Relaxed structures from a DFT study of RuO2 adsorbed on Ru(0001)

They can include metastable forms and reference structures, such as a clean host or a free molecule. Learned potentials proposed many of the starting structures, and made any amorphous part.

A slab (O2Ru65), relaxed in rev-vdW-DF2 with the first 32 atoms held:
67
Lattice="10.8425 0 0 -5.4212 9.3898 0 0 0 22.5" pbc="T T F"
Ru 0 1.565 6
Ru 2.711 1.565 6
Ru 5.421 1.565 6
Ru 8.132 1.565 6
Ru -1.355 3.912 6
Ru 1.355 3.912 6
Ru 4.066 3.912 6
Ru 6.777 3.912 6
Ru -2.711 6.26 6
Ru 0 6.26 6
Ru 2.711 6.26 6
Ru 5.421 6.26 6
Ru -4.066 8.607 6
Ru -1.355 8.607 6
Ru 1.355 8.607 6
Ru 4.066 8.607 6
Ru 1.355 0.783 8.138
Ru 4.066 0.783 8.138
Ru 6.777 0.783 8.138
Ru 9.487 0.783 8.138
Ru 0 3.13 8.138
Ru 2.711 3.13 8.138
Ru 5.421 3.13 8.138
Ru 8.132 3.13 8.138
Ru -1.355 5.477 8.138
Ru 1.355 5.477 8.138
Ru 4.066 5.477 8.138
Ru 6.777 5.477 8.138
Ru -2.711 7.825 8.138
Ru 0 7.825 8.138
Ru 2.711 7.825 8.138
Ru 5.421 7.825 8.138
Ru -1.375 8.621 10.228
Ru 4.098 8.624 10.229
Ru 0.012 1.57 10.275
Ru 2.711 1.568 10.276
Ru 5.447 1.552 10.28
Ru 8.115 1.555 10.282
Ru -1.349 3.898 10.275
Ru 1.361 3.919 10.28
Ru 4.071 3.899 10.276
Ru 6.782 3.901 10.271
Ru 0.017 6.243 10.277
Ru 2.701 6.247 10.276
Ru -2.707 6.253 10.266
Ru 5.428 6.254 10.266
Ru -4.06 8.597 10.252
Ru 1.364 8.604 10.273
Ru 1.356 0.755 12.324
Ru 4.039 0.804 12.319
Ru 9.527 0.809 12.32
Ru -0.001 3.127 12.334
Ru 2.719 3.134 12.331
Ru 5.433 3.119 12.336
Ru 8.128 3.122 12.339
Ru -1.398 5.448 12.332
Ru 4.105 5.451 12.331
Ru 6.778 5.469 12.325
Ru -2.696 7.826 12.32
Ru -0.199 7.773 12.331
Ru 2.911 7.775 12.328
Ru 5.412 7.828 12.318
Ru 6.773 0.801 12.511
Ru 1.361 5.483 12.528
Ru 1.363 7.887 14.113
O 6.784 0.332 14.438
O 1.359 6.039 14.425

A slab (O2Ru65), relaxed in rev-vdW-DF2 with the first 32 atoms held:
67
Lattice="10.8425 0 0 -5.4212 9.3898 0 0 0 22.5" pbc="T T F"
Ru 0 1.565 6
Ru 2.711 1.565 6
Ru 5.421 1.565 6
Ru 8.132 1.565 6
Ru -1.355 3.912 6
Ru 1.355 3.912 6
Ru 4.066 3.912 6
Ru 6.777 3.912 6
Ru -2.711 6.26 6
Ru 0 6.26 6
Ru 2.711 6.26 6
Ru 5.421 6.26 6
Ru -4.066 8.607 6
Ru -1.355 8.607 6
Ru 1.355 8.607 6
Ru 4.066 8.607 6
Ru 1.355 0.783 8.138
Ru 4.066 0.783 8.138
Ru 6.777 0.783 8.138
Ru 9.487 0.783 8.138
Ru 0 3.13 8.138
Ru 2.711 3.13 8.138
Ru 5.421 3.13 8.138
Ru 8.132 3.13 8.138
Ru -1.355 5.477 8.138
Ru 1.355 5.477 8.138
Ru 4.066 5.477 8.138
Ru 6.777 5.477 8.138
Ru -2.711 7.825 8.138
Ru 0 7.825 8.138
Ru 2.711 7.825 8.138
Ru 5.421 7.825 8.138
Ru 8.142 1.53 10.252
Ru -0.002 1.573 10.265
Ru 2.712 1.566 10.266
Ru 5.43 1.566 10.259
Ru -1.339 3.916 10.276
Ru 1.356 3.917 10.268
Ru 4.064 3.906 10.266
Ru 6.756 3.932 10.255
Ru -2.699 6.247 10.265
Ru 0.006 6.253 10.263
Ru 2.725 6.264 10.279
Ru 5.426 6.257 10.269
Ru -4.07 8.599 10.281
Ru -1.348 8.599 10.265
Ru 1.353 8.598 10.262
Ru 4.071 8.603 10.27
Ru 1.382 0.773 12.317
Ru 4.079 0.785 12.313
Ru 6.753 0.765 12.324
Ru 7.949 3.018 12.317
Ru 2.698 3.135 12.331
Ru 5.395 3.114 12.329
Ru 1.374 5.489 12.321
Ru 4.077 5.47 12.326
Ru -0.005 7.809 12.331
Ru 2.717 7.843 12.325
Ru 5.424 7.826 12.33
Ru -2.695 7.86 12.32
Ru 9.511 0.81 12.427
Ru 6.813 5.484 12.422
Ru 0.096 3.08 12.455
Ru -1.349 5.597 12.465
O -0.647 2.005 14.009
O -2.66 5.479 14.009
Ru -1.652 3.741 14.115

A slab (O2Ru65), relaxed in rev-vdW-DF2 with the first 32 atoms held:
67
Lattice="10.8425 0 0 -5.4212 9.3898 0 0 0 22.5" pbc="T T F"
Ru 0 1.565 6
Ru 2.711 1.565 6
Ru 5.421 1.565 6
Ru 8.132 1.565 6
Ru -1.355 3.912 6
Ru 1.355 3.912 6
Ru 4.066 3.912 6
Ru 6.777 3.912 6
Ru -2.711 6.26 6
Ru 0 6.26 6
Ru 2.711 6.26 6
Ru 5.421 6.26 6
Ru -4.066 8.607 6
Ru -1.355 8.607 6
Ru 1.355 8.607 6
Ru 4.066 8.607 6
Ru 1.355 0.783 8.138
Ru 4.066 0.783 8.138
Ru 6.777 0.783 8.138
Ru 9.487 0.783 8.138
Ru 0 3.13 8.138
Ru 2.711 3.13 8.138
Ru 5.421 3.13 8.138
Ru 8.132 3.13 8.138
Ru -1.355 5.477 8.138
Ru 1.355 5.477 8.138
Ru 4.066 5.477 8.138
Ru 6.777 5.477 8.138
Ru -2.711 7.825 8.138
Ru 0 7.825 8.138
Ru 2.711 7.825 8.138
Ru 5.421 7.825 8.138
Ru 0.009 6.257 10.248
Ru 4.088 8.616 10.24
Ru 0.009 1.566 10.275
Ru 2.714 1.566 10.278
Ru 5.436 1.558 10.278
Ru 8.112 1.555 10.287
Ru -1.347 3.904 10.279
Ru 1.362 3.912 10.275
Ru 4.074 3.907 10.271
Ru 6.777 3.907 10.26
Ru 2.714 6.245 10.268
Ru -2.703 6.257 10.264
Ru 5.421 6.261 10.261
Ru -4.055 8.598 10.262
Ru -1.351 8.616 10.257
Ru 1.354 8.611 10.286
Ru 1.366 0.767 12.326
Ru 4.04 0.789 12.324
Ru 9.53 0.817 12.325
Ru 0 3.118 12.326
Ru 5.421 3.146 12.332
Ru 8.136 3.145 12.326
Ru 2.714 3.152 12.326
Ru -1.387 5.448 12.323
Ru 4.084 5.466 12.333
Ru 6.769 5.477 12.318
Ru -2.709 7.825 12.324
Ru 5.437 7.824 12.326
Ru 1.35 5.503 12.428
Ru -0.141 7.734 12.402
Ru 2.9 7.761 12.363
Ru 6.781 0.917 12.47
O 0.524 6.618 13.991
Ru 1.509 8.364 14.117
O 7.138 0.786 14.429

A slab (O2Ru65), relaxed in rev-vdW-DF2 with the first 32 atoms held:
67
Lattice="10.8425 0 0 -5.4212 9.3898 0 0 0 22.5" pbc="T T F"
Ru 0 1.565 6
Ru 2.711 1.565 6
Ru 5.421 1.565 6
Ru 8.132 1.565 6
Ru -1.355 3.912 6
Ru 1.355 3.912 6
Ru 4.066 3.912 6
Ru 6.777 3.912 6
Ru -2.711 6.26 6
Ru 0 6.26 6
Ru 2.711 6.26 6
Ru 5.421 6.26 6
Ru -4.066 8.607 6
Ru -1.355 8.607 6
Ru 1.355 8.607 6
Ru 4.066 8.607 6
Ru 1.355 0.783 8.138
Ru 4.066 0.783 8.138
Ru 6.777 0.783 8.138
Ru 9.487 0.783 8.138
Ru 0 3.13 8.138
Ru 2.711 3.13 8.138
Ru 5.421 3.13 8.138
Ru 8.132 3.13 8.138
Ru -1.355 5.477 8.138
Ru 1.355 5.477 8.138
Ru 4.066 5.477 8.138
Ru 6.777 5.477 8.138
Ru -2.711 7.825 8.138
Ru 0 7.825 8.138
Ru 2.711 7.825 8.138
Ru 5.421 7.825 8.138
Ru 2.716 6.261 10.249
Ru -1.368 8.612 10.239
Ru 0 1.554 10.278
Ru 2.72 1.57 10.263
Ru 5.425 1.556 10.26
Ru 8.14 1.564 10.271
Ru -1.354 3.919 10.277
Ru 1.35 3.902 10.26
Ru 4.071 3.913 10.266
Ru 6.786 3.907 10.261
Ru -2.684 6.241 10.288
Ru 0.003 6.249 10.284
Ru 5.43 6.259 10.28
Ru -4.06 8.605 10.276
Ru 1.372 8.611 10.268
Ru 4.064 8.605 10.276
Ru 1.363 0.802 12.327
Ru 4.065 0.795 12.328
Ru 6.778 0.807 12.335
Ru 9.472 0.763 12.329
Ru 0.006 3.097 12.324
Ru 2.707 3.122 12.324
Ru 5.429 3.119 12.318
Ru 8.121 3.119 12.334
Ru 4.101 5.47 12.324
Ru 6.769 5.466 12.326
Ru -2.754 7.844 12.327
Ru 5.435 7.824 12.324
Ru 1.5 5.399 12.391
Ru 2.689 7.808 12.431
Ru -0.034 8.021 12.363
Ru -1.468 5.41 12.473
O 2.152 6.516 13.987
Ru 0.145 6.505 14.117
O -1.522 5.774 14.438

A slab (O2Ru65), relaxed in rev-vdW-DF2 with the first 32 atoms held:
67
Lattice="10.8425 0 0 -5.4212 9.3898 0 0 0 22.5" pbc="T T F"
Ru 0 1.565 6
Ru 2.711 1.565 6
Ru 5.421 1.565 6
Ru 8.132 1.565 6
Ru -1.355 3.912 6
Ru 1.355 3.912 6
Ru 4.066 3.912 6
Ru 6.777 3.912 6
Ru -2.711 6.26 6
Ru 0 6.26 6
Ru 2.711 6.26 6
Ru 5.421 6.26 6
Ru -4.066 8.607 6
Ru -1.355 8.607 6
Ru 1.355 8.607 6
Ru 4.066 8.607 6
Ru 1.355 0.783 8.138
Ru 4.066 0.783 8.138
Ru 6.777 0.783 8.138
Ru 9.487 0.783 8.138
Ru 0 3.13 8.138
Ru 2.711 3.13 8.138
Ru 5.421 3.13 8.138
Ru 8.132 3.13 8.138
Ru -1.355 5.477 8.138
Ru 1.355 5.477 8.138
Ru 4.066 5.477 8.138
Ru 6.777 5.477 8.138
Ru -2.711 7.825 8.138
Ru 0 7.825 8.138
Ru 2.711 7.825 8.138
Ru 5.421 7.825 8.138
Ru -1.363 8.606 10.244
Ru 4.087 8.608 10.245
Ru 0.01 1.565 10.274
Ru 2.713 1.563 10.275
Ru 5.437 1.559 10.274
Ru 8.127 1.561 10.275
Ru -1.349 3.904 10.273
Ru 1.362 3.905 10.275
Ru 4.072 3.903 10.274
Ru 6.783 3.907 10.267
Ru -2.702 6.257 10.266
Ru 0.006 6.259 10.271
Ru 2.714 6.258 10.271
Ru 5.424 6.257 10.267
Ru -4.059 8.594 10.275
Ru 1.363 8.601 10.269
Ru 1.357 0.764 12.331
Ru 4.041 0.799 12.321
Ru 9.524 0.801 12.321
Ru -0.001 3.121 12.332
Ru 2.72 3.122 12.331
Ru 5.417 3.141 12.329
Ru 8.143 3.143 12.331
Ru -1.367 5.458 12.335
Ru 4.079 5.46 12.334
Ru 6.778 5.474 12.329
Ru -2.683 7.821 12.332
Ru 5.398 7.821 12.33
Ru 6.778 0.816 12.394
Ru 1.356 5.468 12.351
Ru -0.09 7.761 12.375
Ru 2.805 7.764 12.373
Ru 1.357 8.11 14.334
O 6.794 0.542 14.367
O 1.363 6.886 15.504
